Relaxed point defects in Zn3Hf5In2Au10 (I4/mmm)

Each is one defect in a periodic cell, named by the atoms that it adds and removes. Nearby atoms may have rearranged, and its site needn't be the most stable one. Unless it was free, the lattice is the bulk crystal's, which may come from another functional.

One interstitial H atom (Au40HHf20In8Zn12), relaxed in r2SCAN with the lattice free:
81
Lattice="-0.0513 9.3681 -0.0171 -9.3263 -9.3168 0.0575 -21.0811 -16.3086 16.664" pbc="T T T"
Zn -4.683 0.01 0.041
Zn -9.374 -4.647 0.072
Au -7.004 -4.663 1.618
Au -4.666 -2.334 1.624
Au -9.353 -2.249 1.618
Au -7.043 0.023 1.626
Au -2.314 0.021 1.589
Au -4.7 2.388 1.587
Au -2.414 4.704 1.599
Au -9.334 -6.983 1.654
Hf -9.362 -4.603 3.341
Hf -4.658 0.027 3.321
In -7.026 2.376 3.348
In -11.691 -6.951 3.394
In -11.673 -2.253 3.381
In -7.006 -2.324 3.363
Hf -9.371 0.055 3.384
Hf -4.725 4.704 3.355
Au -13.93 -11.624 5.133
Au -9.328 -6.901 5.067
Au -7.041 -4.65 5.112
Au -11.697 -4.568 5.125
Au -6.967 0.024 5.051
Au -11.664 -9.274 5.17
Au -14.007 -6.972 5.159
Au -9.319 -2.3 5.152
Zn -9.318 0.13 6.514
Zn -14.084 -9.314 6.721
Hf -16.365 -6.949 6.746
Hf -11.654 -6.904 6.736
Zn -9.408 -4.675 6.702
Zn -14.095 -4.619 6.7
Hf -16.251 -11.63 6.758
Hf -11.665 -2.245 6.754
Au -16.513 -9.286 8.324
Au -11.914 -9.188 8.344
Au -18.682 -7.012 8.349
Au -14.014 -6.959 8.332
Au -11.809 -4.574 8.335
H -10.582 -1.135 8.313
Au -16.426 -13.995 8.369
Au -18.526 -11.767 8.357
Au -13.977 -2.3 8.36
Hf -18.826 -9.342 9.93
Hf -14.188 -9.325 9.943
Hf -14.125 -4.637 9.938
Zn -21.032 -16.28 9.999
Hf -18.785 -14.05 9.966
Zn -16.355 -11.64 9.98
Zn -16.396 -6.967 9.984
Zn -21.172 -11.716 10.17
Au -18.775 -11.68 11.531
Au -21.171 -9.286 11.532
Au -16.484 -4.615 11.525
Au -23.399 -16.304 11.589
Au -21.112 -14.053 11.634
Au -23.524 -11.61 11.633
Au -16.51 -9.33 11.568
Au -18.794 -7.018 11.559
In -23.434 -18.63 13.338
Hf -25.766 -16.29 13.329
In -23.464 -13.962 13.336
In -18.748 -14.003 13.307
Hf -21.119 -11.641 13.3
In -18.817 -9.333 13.303
Hf -25.782 -20.982 13.38
Hf -21.078 -16.352 13.36
Au -21.105 -13.971 15.048
Au -28.125 -20.975 15.112
Au -25.773 -18.621 15.077
Au -28.077 -16.29 15.084
Au -23.435 -16.291 15.083
Au -25.79 -13.975 15.097
Au -23.448 -11.609 15.058
Au -21.137 -9.337 15.066
Zn -21.117 -6.939 16.612
Zn -25.757 -20.964 16.66
Hf -28.098 -18.624 16.695
Hf -23.423 -18.639 16.671
Hf -28.139 -13.95 16.681
Hf -23.433 -13.945 16.667
